Relaxed crystal structures

ThSn3 (Pm-3m), relaxed in r2SCAN:
{"group": "Pm-3m", "cell": {"a": 4.744}, "sites": [["Th", "1a", 0, 0, 0], ["Sn", "3c", 0, 0.5, 0.5]]}

Fe3Pt (Pm-3m), relaxed in r2SCAN:
{"group": "Pm-3m", "cell": {"a": 3.746}, "sites": [["Pt", "1a", 0, 0, 0], ["Fe", "3c", 0, 0.5, 0.5]]}

Fe3Ga (Pm-3m), relaxed in r2SCAN:
{"group": "Pm-3m", "cell": {"a": 3.642}, "sites": [["Ga", "1a", 0, 0, 0], ["Fe", "3c", 0, 0.5, 0.5]]}

Fe3Ge (Pm-3m), relaxed in r2SCAN:
{"group": "Pm-3m", "cell": {"a": 3.663}, "sites": [["Ge", "1a", 0, 0, 0], ["Fe", "3c", 0, 0.5, 0.5]]}

Fe3Al (Pm-3m), relaxed in r2SCAN:
{"group": "Pm-3m", "cell": {"a": 3.643}, "sites": [["Al", "1a", 0, 0, 0], ["Fe", "3c", 0, 0.5, 0.5]]}

Cu3Al (Pm-3m), relaxed in r2SCAN:
{"group": "Pm-3m", "cell": {"a": 3.642}, "sites": [["Al", "1a", 0, 0, 0], ["Cu", "3c", 0, 0.5, 0.5]]}

Pt3Al (Pm-3m), relaxed in r2SCAN:
{"group": "Pm-3m", "cell": {"a": 3.889}, "sites": [["Al", "1a", 0, 0, 0], ["Pt", "3c", 0, 0.5, 0.5]]}

Cu3Ga (Pm-3m), relaxed in r2SCAN:
{"group": "Pm-3m", "cell": {"a": 3.648}, "sites": [["Ga", "1a", 0, 0, 0], ["Cu", "3c", 0, 0.5, 0.5]]}

Fe3Si (Pm-3m), relaxed in r2SCAN:
{"group": "Pm-3m", "cell": {"a": 3.597}, "sites": [["Si", "1a", 0, 0, 0], ["Fe", "3c", 0, 0.5, 0.5]]}

MgAg3 (Pm-3m), relaxed in r2SCAN:
{"group": "Pm-3m", "cell": {"a": 4.118}, "sites": [["Mg", "1a", 0, 0, 0], ["Ag", "3c", 0, 0.5, 0.5]]}

Mn3Ge (Pm-3m), relaxed in r2SCAN:
{"group": "Pm-3m", "cell": {"a": 3.809}, "sites": [["Ge", "1a", 0, 0, 0], ["Mn", "3c", 0, 0.5, 0.5]]}
